Relaxed structures: Imma Ca3GeO(110) on Pnma SrZnO2(100)

2 cells of Ca3GeO(110) on 2 of SrZnO2(100), with [001] along [010]; the film is strained by −0.1% and −1.6% in the plane and +0.6% along its normal. The learned potential PET-MAD placed the film on the substrate, for up to three pairs of terminations. DFT then relaxed up to 6 Å on each side of the interface, with the rest of the substrate held and the rest of the film rigid, and the same atoms of each slab alone.

The interface (54 Ca, 18 Ge, 74 O, 28 Sr and 28 Zn atoms), relaxed in r2SCAN+rVV10:
202
Lattice="6.6658 0 0 0 11.318 0 0 0 60.48" pbc="T T F"
O 0.835 5.927 7.501
O 4.168 5.927 7.501
Zn 2.503 6.968 7.594
Zn 5.836 6.968 7.594
Sr 2.502 4.058 8.162
Sr 5.835 4.058 8.162
O 2.496 8.292 8.867
O 5.829 8.292 8.867
O 0.835 2.784 9.268
O 4.168 2.784 9.268
Zn 2.501 9.787 10.058
Zn 5.834 9.787 10.058
Sr 0.833 7.146 10.297
Sr 4.165 7.146 10.297
O 2.5 5.163 10.436
O 5.833 5.163 10.436
O 0.834 10.802 10.488
O 4.167 10.802 10.488
Sr 2.5 1.43 10.746
Sr 5.833 1.43 10.746
Zn 0.834 4.127 10.768
Zn 4.167 4.127 10.768
O 2.498 8.424 11.681
O 5.83 8.424 11.681
O 0.832 2.89 12.224
O 4.165 2.89 12.224
Sr 0.833 9.835 13.006
Sr 4.165 9.835 13.006
Zn 2.5 7.133 13.118
Zn 5.833 7.133 13.118
O 2.5 0.456 13.324
O 5.833 0.456 13.324
O 0.833 6.115 13.438
O 4.166 6.115 13.438
Zn 0.833 1.474 13.644
Zn 4.166 1.474 13.644
Sr 2.5 4.171 13.717
Sr 5.833 4.171 13.717
O 2.5 8.575 14.539
O 5.833 8.575 14.539
O 0.833 2.743 15.119
O 4.166 2.743 15.119
Sr 0.833 7.147 15.941
Sr 4.166 7.147 15.941
Zn 2.5 9.844 16.013
Zn 5.833 9.844 16.013
O 2.5 5.202 16.22
O 5.833 5.202 16.22
O 0.833 10.861 16.334
O 4.166 10.861 16.334
Zn 0.833 4.185 16.54
Zn 4.166 4.185 16.54
Sr 2.5 1.488 16.612
Sr 5.833 1.488 16.612
O 2.5 8.402 17.435
O 5.833 8.402 17.435
O 0.833 2.916 18.014
O 4.166 2.916 18.014
Sr 0.833 9.83 18.836
Sr 4.166 9.83 18.836
Zn 2.5 7.133 18.909
Zn 5.833 7.133 18.909
O 2.5 0.456 19.115
O 5.833 0.456 19.115
O 0.833 6.115 19.229
O 4.166 6.115 19.229
Zn 0.833 1.474 19.435
Zn 4.166 1.474 19.435
Sr 2.5 4.171 19.508
Sr 5.833 4.171 19.508
O 2.5 8.575 20.33
O 5.833 8.575 20.33
O 0.833 2.743 20.91
O 4.166 2.743 20.91
Sr 0.833 7.147 21.732
Sr 4.166 7.147 21.732
Zn 2.5 9.844 21.804
Zn 5.833 9.844 21.804
O 2.5 5.202 22.011
O 5.833 5.202 22.011
O 0.833 10.861 22.125
O 4.166 10.861 22.125
Zn 0.835 4.179 22.303
Zn 4.165 4.179 22.303
Sr 2.499 1.49 22.422
Sr 5.833 1.486 22.411
O 2.499 8.381 23.187
O 5.834 8.39 23.225
O 0.84 2.962 23.819
O 4.16 2.96 23.816
Sr 0.839 9.889 24.616
Sr 4.163 9.884 24.62
Zn 2.5 7.191 24.709
O 5.834 0.509 24.841
Zn 5.836 7.199 24.75
O 2.496 0.541 24.862
O 0.835 6.13 25.149
O 4.168 6.126 25.139
Sr 5.833 4.19 25.207
Zn 0.816 1.501 25.29
Zn 4.179 1.495 25.279
Sr 2.501 4.206 25.251
O 2.511 8.643 26.03
O 5.825 8.654 26.125
O 0.755 2.812 26.733
O 4.227 2.795 26.723
Sr 4.158 7.542 27.372
Sr 0.851 7.608 27.377
Zn 2.479 2.563 27.79
Zn 5.797 2.613 28.019
O 2.562 4.297 28.766
O 5.847 6.524 28.911
O 2.513 1.049 29.019
Ca 0.853 5.21 29.862
Ca 4.124 11.148 29.892
Ca 4.133 5.362 29.99
Ca 0.914 11.291 30.143
Ge 2.485 8.402 30.2
Ge 5.849 2.637 30.402
Ca 2.661 2.665 30.522
Ca 5.955 8.107 30.519
O 5.802 10.28 31.468
O 2.479 4.651 31.67
Ca 5.603 0.904 32.845
Ca 2.289 6.616 32.783
Ca 4.075 9.369 32.818
Ca 0.799 3.71 32.916
Ge 2.474 0.844 32.992
Ge 5.813 6.518 33.017
Ca 4.118 3.926 33.116
Ca 0.771 9.543 33.061
O 5.804 2.769 34.282
O 2.47 8.445 34.277
Ca 0.82 1.675 35.513
Ca 4.152 7.334 35.513
Ge 2.467 4.649 35.644
Ge 5.8 10.308 35.644
Ca 6.062 4.639 35.655
Ca 2.729 10.299 35.655
Ca 4.143 1.956 35.766
Ca 0.81 7.615 35.766
O 2.463 0.878 37.011
O 5.796 6.537 37.011
Ca 4.111 5.454 38.247
Ca 0.778 11.113 38.247
Ca 2.196 2.771 38.368
Ge 5.796 2.769 38.373
Ge 2.463 8.428 38.373
Ca 5.529 8.43 38.368
Ca 4.112 0.083 38.497
Ca 0.779 5.742 38.497
O 2.462 4.65 39.736
O 5.795 10.309 39.736
Ca 4.152 3.56 40.964
Ca 0.82 9.219 40.964
Ge 2.467 0.875 41.096
Ca 6.062 0.866 41.106
Ca 2.729 6.524 41.106
Ge 5.8 6.534 41.096
Ca 0.81 3.841 41.217
Ca 4.143 9.5 41.217
O 5.796 2.763 42.462
O 2.463 8.422 42.462
Ca 4.111 1.68 43.698
Ca 0.778 7.339 43.698
Ge 2.463 4.654 43.825
Ca 5.529 4.656 43.819
Ca 2.196 10.315 43.819
Ge 5.796 10.312 43.825
Ca 0.779 1.968 43.949
Ca 4.112 7.627 43.949
O 2.462 0.876 45.188
O 5.795 6.535 45.188
Ca 0.82 5.445 46.416
Ca 4.152 11.104 46.416
Ge 5.8 2.76 46.547
Ge 2.467 8.419 46.547
Ca 2.729 2.75 46.558
Ca 6.062 8.409 46.558
Ca 0.81 0.067 46.669
Ca 4.143 5.726 46.669
O 2.461 4.66 47.877
O 5.805 10.303 47.882
Ca 0.778 3.617 49.12
Ge 2.479 0.865 49.245
Ca 5.517 0.895 49.196
Ge 5.8 6.555 49.202
Ca 4.213 9.131 49.234
Ca 0.841 9.543 49.318
Ca 4.135 3.905 49.367
Ca 2.162 6.528 49.357
O 5.799 2.801 50.637
O 2.395 8.434 50.767
Ca 0.843 1.741 51.685
Ge 2.423 4.398 51.808
Ca 2.792 10.323 51.84
Ge 5.768 10.613 51.843
Ca 4.199 2.006 52.005
Ca 6.16 4.832 52.006
Ca 0.29 7.939 52.12
Ca 3.748 6.991 52.256
O 5.645 6.605 53.002

The strained slab of Imma Ca3GeO(110) alone (54 Ca, 18 Ge and 18 O atoms), relaxed in r2SCAN+rVV10:
90
Lattice="6.6658 0 0 0 11.318 0 0 0 38.4" pbc="T T F"
O 2.315 0.832 7.288
Ca 0.405 0.448 7.991
Ca 3.616 10.814 8.19
Ca 2.832 2.599 8.287
Ca 0.869 5.409 8.305
Ca 6.132 8.445 8.438
Ge 5.761 3.043 8.511
Ge 2.44 8.132 8.454
Ca 4.167 5.695 8.594
O 5.742 10.325 9.513
O 2.481 4.628 9.666
Ca 5.519 0.905 10.925
Ca 0.828 3.527 10.942
Ge 5.83 6.574 11.017
Ca 4.187 9.234 10.983
Ge 2.488 0.875 11.087
Ca 2.208 6.53 11.101
Ca 0.888 9.629 11.066
Ca 4.125 3.811 11.177
O 5.811 2.767 12.409
O 2.487 8.437 12.401
Ca 0.83 1.688 13.616
Ca 4.163 7.347 13.616
Ge 2.478 4.661 13.748
Ge 5.811 10.32 13.748
Ca 6.073 4.652 13.758
Ca 2.74 10.311 13.758
Ca 4.154 1.969 13.869
Ca 0.821 7.628 13.869
O 2.474 0.89 15.114
O 5.807 6.549 15.114
Ca 4.122 5.466 16.35
Ca 0.789 11.125 16.35
Ca 2.207 2.783 16.471
Ge 5.806 2.781 16.477
Ge 2.474 8.44 16.477
Ca 5.54 8.442 16.471
Ca 4.123 0.095 16.601
Ca 0.79 5.754 16.601
O 2.473 4.662 17.84
O 5.806 10.321 17.84
Ca 4.163 3.572 19.068
Ca 0.83 9.232 19.068
Ge 2.478 0.887 19.199
Ca 6.073 0.878 19.21
Ca 2.74 6.537 19.21
Ge 5.811 6.546 19.199
Ca 0.821 3.854 19.321
Ca 4.154 9.513 19.321
O 5.807 2.775 20.566
O 2.474 8.434 20.566
Ca 4.122 1.692 21.802
Ca 0.789 7.351 21.802
Ge 2.474 4.666 21.928
Ca 5.54 4.668 21.922
Ca 2.207 10.327 21.922
Ge 5.806 10.325 21.928
Ca 0.79 1.98 22.052
Ca 4.123 7.639 22.052
O 2.473 0.888 23.291
O 5.806 6.547 23.291
Ca 0.83 5.457 24.519
Ca 4.163 11.117 24.519
Ca 2.74 2.763 24.661
Ge 5.811 2.772 24.651
Ge 2.478 8.431 24.651
Ca 6.073 8.422 24.661
Ca 0.821 0.08 24.772
Ca 4.154 5.739 24.772
O 2.472 4.673 25.981
O 5.816 10.316 25.985
Ca 0.788 3.629 27.224
Ge 2.49 0.877 27.348
Ca 5.528 0.908 27.299
Ge 5.811 6.567 27.305
Ca 4.224 9.144 27.337
Ca 0.852 9.556 27.421
Ca 4.145 3.917 27.47
Ca 2.172 6.541 27.46
O 5.81 2.813 28.741
O 2.405 8.447 28.87
Ca 0.854 1.753 29.788
Ge 2.433 4.41 29.912
Ca 2.803 10.336 29.944
Ge 5.779 10.626 29.947
Ca 4.21 2.019 30.108
Ca 6.17 4.845 30.11
Ca 0.301 7.951 30.223
Ca 3.759 7.003 30.36
O 5.655 6.618 31.105

The interface (54 Ca, 18 Ge, 74 O, 28 Sr and 28 Zn atoms), relaxed in r2SCAN+rVV10:
202
Lattice="6.6658 0 0 0 11.318 0 0 0 60.48" pbc="T T F"
O 0.835 5.927 7.619
O 4.168 5.927 7.619
Zn 2.503 6.968 7.711
Zn 5.836 6.968 7.711
Sr 2.502 4.058 8.28
Sr 5.835 4.058 8.28
O 2.496 8.292 8.984
O 5.829 8.292 8.984
O 0.835 2.784 9.385
O 4.168 2.784 9.385
Zn 2.501 9.787 10.175
Zn 5.834 9.787 10.175
Sr 0.833 7.146 10.414
Sr 4.165 7.146 10.414
O 2.5 5.163 10.553
O 5.833 5.163 10.553
O 0.834 10.802 10.605
O 4.167 10.802 10.605
Sr 2.5 1.43 10.863
Sr 5.833 1.43 10.863
Zn 0.834 4.127 10.885
Zn 4.167 4.127 10.885
O 2.498 8.424 11.798
O 5.83 8.424 11.798
O 0.832 2.89 12.341
O 4.165 2.89 12.341
Sr 0.833 9.835 13.123
Sr 4.165 9.835 13.123
Zn 2.5 7.133 13.235
Zn 5.833 7.133 13.235
O 2.5 0.456 13.441
O 5.833 0.456 13.441
O 0.833 6.115 13.555
O 4.166 6.115 13.555
Zn 0.833 1.474 13.761
Zn 4.166 1.474 13.761
Sr 2.5 4.171 13.834
Sr 5.833 4.171 13.834
O 2.5 8.575 14.656
O 5.833 8.575 14.656
O 0.833 2.743 15.236
O 4.166 2.743 15.236
Sr 0.833 7.147 16.058
Sr 4.166 7.147 16.058
Zn 2.5 9.844 16.131
Zn 5.833 9.844 16.131
O 2.5 5.202 16.337
O 5.833 5.202 16.337
O 0.833 10.861 16.451
O 4.166 10.861 16.451
Sr 2.5 1.488 16.729
Sr 5.833 1.488 16.729
Zn 0.833 4.185 16.657
Zn 4.166 4.185 16.657
O 2.5 8.402 17.552
O 5.833 8.402 17.552
O 0.833 2.916 18.131
O 4.166 2.916 18.131
Zn 2.5 7.133 19.026
Zn 5.833 7.133 19.026
Sr 0.833 9.83 18.954
Sr 4.166 9.83 18.954
O 2.5 0.456 19.232
O 5.833 0.456 19.232
O 0.833 6.115 19.346
O 4.166 6.115 19.346
Zn 0.833 1.474 19.552
Zn 4.166 1.474 19.552
Sr 2.5 4.171 19.625
Sr 5.833 4.171 19.625
O 2.5 8.575 20.447
O 5.833 8.575 20.447
O 0.833 2.743 21.027
O 4.166 2.743 21.027
Sr 0.833 7.147 21.849
Sr 4.166 7.147 21.849
Zn 2.5 9.844 21.922
Zn 5.833 9.844 21.922
O 2.5 5.202 22.128
O 5.833 5.202 22.128
O 0.833 10.861 22.242
O 4.166 10.861 22.242
Sr 2.516 1.456 22.447
Sr 5.832 1.475 22.437
Zn 0.834 4.194 22.432
Zn 4.168 4.187 22.434
O 5.83 8.418 23.346
O 2.506 8.422 23.394
O 0.817 2.894 23.873
O 4.204 2.87 23.866
Zn 2.503 7.124 24.821
Zn 5.806 7.107 24.77
Sr 0.816 9.724 24.786
O 2.529 0.407 24.863
O 0.834 6.046 24.986
Sr 4.167 9.764 24.986
Zn 0.897 1.422 25.135
O 4.151 6.063 25.051
O 5.885 0.415 25.245
Zn 4.166 1.438 25.246
Sr 2.532 4.163 25.346
Sr 5.834 4.147 25.378
O 5.848 8.368 26.291
O 2.422 8.448 26.435
O 0.97 2.617 26.729
O 4.26 2.716 26.713
Sr 0.786 6.815 27.358
Zn 2.515 1.605 27.472
Sr 4.165 7.093 27.564
Ca 6.008 1.281 27.696
O 2.38 5.034 27.712
O 5.871 5.131 27.919
Zn 0.832 3.949 28.338
Ca 1.892 9.462 28.55
Ca 4.111 3.902 28.659
Ge 3.673 0.221 28.856
O 6.649 2.608 29.634
O 3.264 8.003 29.756
Ca 1.736 1.312 30.763
Ca 4.979 7 31.062
Ge 0.139 9.79 31.146
Ca 5.078 1.542 31.151
Ca 3.719 9.839 31.165
Ca 0.251 4.133 31.325
Ca 1.824 7.167 31.278
Ge 3.315 4.303 31.439
O 3.413 0.475 32.474
O 0.03 6.136 32.453
Ca 1.704 10.76 33.677
Ge 0.042 2.34 33.85
Ca 3.151 2.369 33.8
Ca 5.032 5.11 33.793
Ca 6.508 8.04 33.835
Ge 3.417 8.022 33.876
Ca 1.72 5.333 33.996
Ca 5.027 10.999 33.981
O 3.398 4.25 35.213
O 0.065 9.909 35.213
Ca 5.088 3.16 36.441
Ca 1.756 8.819 36.441
Ca 0.332 0.466 36.583
Ge 3.403 0.475 36.572
Ge 0.07 6.134 36.572
Ca 3.665 6.125 36.583
Ca 1.746 3.442 36.694
Ca 5.079 9.101 36.694
O 0.066 2.363 37.939
O 3.399 8.022 37.939
Ca 5.047 1.28 39.175
Ca 1.714 6.939 39.175
Ge 3.399 4.254 39.301
Ca 6.465 4.256 39.295
Ge 0.066 9.913 39.301
Ca 3.132 9.915 39.295
Ca 1.715 1.568 39.425
Ca 5.048 7.227 39.425
O 3.398 0.476 40.664
O 0.065 6.135 40.664
Ca 1.756 5.045 41.892
Ca 5.088 10.704 41.892
Ge 0.07 2.36 42.024
Ca 3.665 2.35 42.034
Ca 0.332 8.009 42.034
Ge 3.403 8.019 42.024
Ca 5.079 5.326 42.145
Ca 1.746 10.985 42.145
O 3.399 4.248 43.39
O 0.066 9.907 43.39
Ca 1.714 3.165 44.626
Ca 5.047 8.824 44.626
Ca 6.465 0.482 44.747
Ca 3.132 6.141 44.747
Ge 3.399 0.48 44.753
Ge 0.066 6.139 44.753
Ca 5.048 3.453 44.877
Ca 1.715 9.112 44.877
O 0.065 2.361 46.116
O 3.398 8.02 46.116
Ca 1.756 1.271 47.344
Ca 5.088 6.93 47.344
Ca 0.376 4.242 47.449
Ge 3.397 4.24 47.421
Ge 0.034 9.901 47.396
Ca 3.675 9.896 47.537
Ca 5.091 1.512 47.636
Ca 1.746 7.22 47.65
O 0.062 6.115 48.79
O 3.377 0.491 48.919
Ca 5.014 5.017 49.862
Ca 1.55 10.701 49.962
Ge 0.071 2.3 50.051
Ca 3.122 2.449 50.23
Ge 3.267 8.081 50.204
Ca 6.319 7.934 50.256
Ca 1.65 5.263 50.475
Ca 5.024 10.902 50.554
O 0.078 9.835 51.367
O 3.697 4.277 51.532
Ca 5.708 3.46 52.559
Ca 3.767 6.224 52.718
Ge 0.086 6.143 52.792
Ca 1.17 8.803 52.861

The strained slab of Imma Ca3GeO(110) alone (54 Ca, 18 Ge and 18 O atoms), relaxed in r2SCAN+rVV10:
90
Lattice="6.6658 0 0 0 11.318 0 0 0 38.4" pbc="T T F"
Ca 6.395 0.516 7.024
Ge 3.325 0.495 7.106
Ca 2.218 9.143 7.076
Ca 2.195 3.115 7.239
O 0.259 2.327 8.318
O 3.415 8.091 8.48
Ca 5.13 6.996 9.256
Ca 4.87 1.8 9.489
Ge 0.229 9.76 9.589
Ca 3.888 9.964 9.602
Ca 1.609 1.078 9.68
Ca 0.309 4.101 9.816
Ge 3.326 4.363 9.753
Ca 1.955 7.202 9.883
O 0.073 6.136 10.931
O 3.479 0.511 11.019
Ca 5.006 5.188 12.203
Ca 3.201 2.393 12.348
Ca 6.486 8.068 12.273
Ca 1.919 10.649 12.318
Ge 0.102 2.396 12.363
Ge 3.47 8.026 12.436
Ca 5.204 11.1 12.408
Ca 1.691 5.352 12.528
O 3.447 4.275 13.704
O 0.114 9.934 13.704
Ca 5.137 3.185 14.932
Ca 1.804 8.844 14.932
Ca 0.381 0.491 15.074
Ge 3.451 0.5 15.063
Ca 3.714 6.15 15.074
Ge 0.118 6.159 15.063
Ca 1.795 3.466 15.185
Ca 5.128 9.126 15.185
O 0.115 2.388 16.43
O 3.448 8.047 16.43
Ca 5.096 1.305 17.666
Ca 1.763 6.964 17.666
Ge 3.447 4.279 17.793
Ca 6.513 4.281 17.787
Ge 0.114 9.938 17.793
Ca 3.18 9.94 17.787
Ca 1.764 1.593 17.917
Ca 5.097 7.252 17.917
O 3.447 0.501 19.156
O 0.114 6.16 19.156
Ca 1.804 5.07 20.384
Ca 5.137 10.729 20.384
Ge 0.118 2.385 20.515
Ca 3.714 2.376 20.526
Ca 0.381 8.034 20.526
Ge 3.451 8.044 20.515
Ca 5.128 5.351 20.637
Ca 1.795 11.01 20.637
O 3.448 4.273 21.882
O 0.115 9.932 21.882
Ca 1.763 3.19 23.117
Ca 5.096 8.849 23.117
Ge 3.447 0.505 23.244
Ca 6.513 0.507 23.238
Ge 0.114 6.164 23.244
Ca 3.18 6.166 23.238
Ca 5.097 3.478 23.368
Ca 1.764 9.137 23.368
O 0.114 2.386 24.607
O 3.447 8.045 24.607
Ca 1.804 1.296 25.835
Ca 5.137 6.955 25.835
Ca 0.424 4.268 25.94
Ge 3.446 4.265 25.912
Ge 0.082 9.926 25.887
Ca 3.723 9.921 26.028
Ca 5.14 1.537 26.127
Ca 1.795 7.245 26.142
O 0.111 6.14 27.281
O 3.426 0.516 27.41
Ca 5.062 5.042 28.354
Ge 0.119 2.325 28.543
Ca 1.598 10.726 28.454
Ca 3.17 2.474 28.721
Ca 6.368 7.959 28.747
Ge 3.315 8.106 28.695
Ca 1.698 5.288 28.966
Ca 5.073 10.926 29.045
O 0.127 9.86 29.858
O 3.746 4.302 30.023
Ca 5.756 3.485 31.05
Ca 3.816 6.249 31.209
Ge 0.135 6.168 31.284
Ca 1.219 8.828 31.353

The interface (54 Ca, 18 Ge, 74 O, 28 Sr and 28 Zn atoms), relaxed in r2SCAN+rVV10:
202
Lattice="6.6658 0 0 0 11.318 0 0 0 60.48" pbc="T T F"
O 2.501 0.58 7.488
O 5.834 0.58 7.488
Sr 0.835 10.023 7.71
Sr 4.168 10.023 7.71
Zn 0.835 1.593 7.872
Zn 4.168 1.593 7.872
O 2.501 8.606 8.666
O 5.833 8.606 8.666
O 0.831 2.663 9.345
O 4.163 2.663 9.345
Sr 0.831 7.117 10.09
Sr 4.164 7.117 10.09
Zn 2.5 9.799 10.241
Zn 5.833 9.799 10.241
O 0.833 10.814 10.317
O 4.166 10.814 10.317
Zn 0.834 4.197 10.53
Zn 4.167 4.197 10.53
O 2.499 5.306 10.497
O 5.832 5.306 10.497
Sr 2.499 1.556 10.748
Sr 5.832 1.556 10.748
O 2.496 8.426 11.605
O 5.829 8.426 11.605
O 0.832 2.927 12.149
O 4.165 2.927 12.149
Zn 2.5 7.133 13.032
Zn 5.833 7.133 13.032
Sr 0.832 9.834 13.011
Sr 4.165 9.834 13.011
O 2.5 0.456 13.238
O 5.833 0.456 13.238
O 0.833 6.115 13.352
O 4.166 6.115 13.352
Zn 0.833 1.474 13.558
Zn 4.166 1.474 13.558
Sr 2.5 4.171 13.63
Sr 5.833 4.171 13.63
O 2.5 8.575 14.453
O 5.833 8.575 14.453
O 0.833 2.743 15.032
O 4.166 2.743 15.032
Sr 0.833 7.147 15.855
Sr 4.166 7.147 15.855
Zn 2.5 9.844 15.927
Zn 5.833 9.844 15.927
O 2.5 5.202 16.133
O 5.833 5.202 16.133
O 0.833 10.861 16.247
O 4.166 10.861 16.247
Sr 2.5 1.488 16.526
Sr 5.833 1.488 16.526
Zn 0.833 4.185 16.453
Zn 4.166 4.185 16.453
O 2.5 8.402 17.348
O 5.833 8.402 17.348
O 0.833 2.916 17.928
O 4.166 2.916 17.928
Zn 2.5 7.133 18.823
Zn 5.833 7.133 18.823
Sr 0.833 9.83 18.75
Sr 4.166 9.83 18.75
O 2.5 0.456 19.029
O 5.833 0.456 19.029
O 0.833 6.115 19.143
O 4.166 6.115 19.143
Zn 0.833 1.474 19.349
Zn 4.166 1.474 19.349
Sr 2.5 4.171 19.422
Sr 5.833 4.171 19.422
O 2.5 8.575 20.244
O 5.833 8.575 20.244
O 0.833 2.743 20.823
O 4.166 2.743 20.823
Sr 0.833 7.147 21.646
Sr 4.166 7.147 21.646
Zn 2.5 9.844 21.718
Zn 5.833 9.844 21.718
O 2.5 5.202 21.924
O 5.833 5.202 21.924
O 0.833 10.861 22.038
O 4.166 10.861 22.038
Sr 2.498 1.487 22.249
Sr 5.834 1.481 22.242
Zn 0.833 4.209 22.189
Zn 4.166 4.203 22.202
O 2.494 8.457 23.213
O 5.833 8.455 23.211
O 0.834 2.889 23.581
O 4.166 2.895 23.622
Sr 4.162 9.864 24.435
Sr 0.827 9.8 24.648
Zn 2.492 7.152 24.743
Zn 5.821 7.156 24.743
O 5.821 0.434 24.781
O 0.824 6.112 24.764
O 4.159 6.113 24.786
O 2.511 0.451 24.898
Zn 0.808 1.502 24.968
Zn 4.194 1.535 25.044
Sr 2.495 4.207 25.061
Sr 5.838 4.222 25.052
O 0.844 2.832 26.333
O 2.424 8.499 26.269
O 5.847 8.51 26.265
O 4.161 2.843 26.469
Zn 4.132 8.474 27.208
Zn 0.788 7.947 27.525
Sr 2.419 1.583 27.625
Sr 5.915 1.891 27.823
O 0.821 0.076 28.765
O 4.128 9.062 28.979
O 0.787 3.204 29.222
Ca 5.854 10.238 29.807
Ca 2.441 4.395 29.936
Ge 0.81 7.17 29.928
Ca 2.346 10.073 29.902
Ge 4.098 1.516 30.439
Ca 5.916 4.252 30.409
Ca 4.252 7.367 30.377
Ca 0.972 1.529 30.607
O 4.066 5.27 31.518
O 0.737 10.828 31.68
Ca 2.333 6.18 32.822
Ca 0.518 8.908 32.795
Ca 5.692 0.485 32.894
Ca 3.826 3.262 32.885
Ge 4.075 8.92 33.011
Ca 2.419 0.217 33.102
Ge 0.718 3.417 33.061
Ca 5.59 6.005 33.189
O 4.056 1.413 34.336
O 0.713 7.077 34.269
Ca 5.739 2.52 35.541
Ca 2.406 8.179 35.541
Ca 0.983 5.214 35.683
Ge 4.053 5.205 35.672
Ge 0.72 10.864 35.672
Ca 4.316 10.873 35.683
Ca 2.397 2.238 35.794
Ca 5.73 7.897 35.794
O 0.717 3.317 37.039
O 4.05 8.976 37.039
Ca 5.697 4.4 38.275
Ca 2.365 10.059 38.275
Ca 0.449 1.424 38.396
Ge 4.049 1.426 38.401
Ge 0.716 7.085 38.401
Ca 3.782 7.083 38.396
Ca 2.366 4.112 38.526
Ca 5.699 9.771 38.526
O 4.049 5.204 39.765
O 0.716 10.863 39.765
Ca 2.406 0.635 40.993
Ca 5.739 6.294 40.993
Ge 0.72 3.32 41.124
Ca 4.316 3.329 41.135
Ca 0.983 8.988 41.135
Ge 4.053 8.979 41.124
Ca 5.73 0.353 41.246
Ca 2.397 6.012 41.246
O 4.05 1.432 42.491
O 0.717 7.091 42.491
Ca 2.365 2.515 43.727
Ca 5.697 8.174 43.727
Ca 0.449 5.198 43.847
Ca 3.782 10.857 43.847
Ge 4.049 5.2 43.853
Ge 0.716 10.859 43.853
Ca 5.699 2.227 43.977
Ca 2.366 7.886 43.977
O 0.716 3.319 45.216
O 4.049 8.978 45.216
Ca 2.406 4.409 46.444
Ca 5.739 10.068 46.444
Ca 0.983 1.444 46.586
Ge 4.053 1.435 46.576
Ge 0.72 7.094 46.576
Ca 4.316 7.103 46.586
Ca 5.73 4.127 46.697
Ca 2.397 9.786 46.697
O 4.058 5.21 47.91
O 0.715 10.852 47.905
Ca 5.697 0.578 49.148
Ca 3.77 3.3 49.224
Ge 4.054 8.958 49.23
Ge 0.732 3.33 49.273
Ca 5.761 5.969 49.346
Ca 2.466 6.381 49.262
Ca 2.388 0.29 49.395
Ca 0.415 8.985 49.385
O 4.052 1.394 50.666
O 0.648 7.078 50.795
Ca 5.762 2.454 51.713
Ge 0.676 11.115 51.837
Ge 4.022 4.9 51.872
Ca 1.045 5.189 51.869
Ca 2.452 2.188 52.033
Ca 4.413 10.681 52.035
Ca 5.209 7.574 52.148
Ca 2.001 8.522 52.285
O 3.898 8.907 53.03
